Relaxed structures: LaSc0.75In0.25O3/BaSn0.25Ti0.75O3 on NdScO3(001)

Each layer is strained to the substrate's lattice, and an alloy is one ordered cell. In a superlattice, the layers' middles were held while the interfaces relaxed.

A superlattice of the two layers (Ba11In3La13O72Sc10Sn3Ti8), relaxed in r2SCAN:
120
Lattice="5.683 0 0 0 5.683 0 -0.027 -0.0278 48.9706" pbc="T T T"
O 4.482 4.072 0.044
O 4.05 1.218 0.056
O 0.127 5.677 2.042
Ba 2.863 0.006 2.074
O 2.738 2.828 2.102
Ba 5.667 2.844 2.07
Ti 0.024 0.106 4.042
O 4.308 1.356 4.006
Ti 2.819 2.951 4.031
O 4.232 4.207 4.009
O 1.413 1.353 4.079
O 1.427 4.201 4.079
Ba 2.85 0.019 6.043
Ba 5.676 2.857 6.043
O 5.67 5.66 5.998
O 2.853 2.823 6.063
Sn 0 0 8.073
O 1.457 1.457 8.073
O 4.226 1.457 8.073
Ti 2.841 2.841 8.073
O 1.457 4.226 8.073
O 4.226 4.226 8.073
Ba 2.841 0 10.123
Ba 0 2.841 10.123
O 2.841 2.841 10.113
O 0 0 10.151
Ti 0 0 12.109
O 1.421 1.421 12.109
O 4.262 1.421 12.109
Ti 2.841 2.841 12.109
O 1.421 4.262 12.109
O 4.262 4.262 12.109
O 0 0 14.068
Ba 2.841 0 14.096
Ba 0 2.841 14.096
O 2.841 2.841 14.106
Sn -0.003 0 16.146
O 1.449 1.458 16.142
Ti 2.831 2.846 16.148
O 1.452 4.228 16.128
O 4.224 1.459 16.168
O 4.225 4.224 16.159
Ba 2.848 0.008 18.171
Ba 0.017 2.846 18.186
O 2.772 2.856 18.171
O 0.018 5.661 18.23
O 4.214 1.448 20.087
Ti 0.08 0.022 20.21
Ti 2.96 2.862 20.192
O 4.156 4.279 20.174
O 1.391 1.363 20.288
O 1.388 4.321 20.325
O 5.358 0.023 22.085
O 2.965 2.669 22.102
La 2.903 0.137 22.156
Ba 0.032 2.897 22.214
O 1.867 4.616 23.841
O 1.157 1.732 24.152
Sc 2.815 2.822 24.289
In 0.065 5.636 24.284
O 3.956 1.111 24.504
O 4.548 3.942 24.663
La -0.008 2.6 26.332
O 2.343 3.049 26.331
La 2.921 5.467 26.277
O 0.558 0.1 26.388
O 4.019 1.164 27.905
O 4.53 3.991 27.955
Sc -0.002 -0.014 28.38
Sc 2.866 2.847 28.383
O 1.177 1.675 28.791
O 1.673 4.502 28.83
La 2.769 0.224 30.415
O 3.402 2.654 30.435
La 0.067 3.064 30.41
O 5.106 5.507 30.399
O 1.157 1.71 32.043
O 1.712 4.509 32.033
In -0.011 -0.011 32.497
Sc 2.831 2.831 32.497
O 3.95 1.153 32.96
O 4.505 3.952 32.951
O 0.556 0.161 34.598
La 5.609 2.599 34.572
O 2.271 3 34.56
La 2.895 5.437 34.576
O 3.996 1.152 36.185
O 4.498 3.991 36.179
Sc -0.015 -0.015 36.615
Sc 2.827 2.826 36.615
O 1.658 4.501 37.045
O 1.156 1.662 37.052
O 5.097 5.492 38.632
La 2.759 0.215 38.655
O 3.383 2.653 38.671
La 0.044 3.054 38.658
O 1.148 1.704 40.279
O 1.701 4.503 40.267
In -0.023 -0.015 40.723
Sc 2.822 2.827 40.724
O 3.943 1.153 41.2
O 4.491 3.952 41.191
O 0.54 0.157 42.818
La 5.597 2.592 42.803
O 2.26 3 42.777
La 2.882 5.433 42.806
O 3.96 1.122 44.445
O 4.511 3.963 44.45
Sc -0.005 -0.022 44.823
Sc 2.788 2.824 44.824
O 1.109 1.687 45.24
O 1.675 4.531 45.238
O 3.271 2.687 46.844
La 2.782 0.199 46.877
La 5.647 3.008 46.876
O 5.193 5.559 46.851
O 1.193 1.577 48.553
O 1.546 4.45 48.553
Sn 5.627 0 48.914
Sc 2.851 2.849 48.927
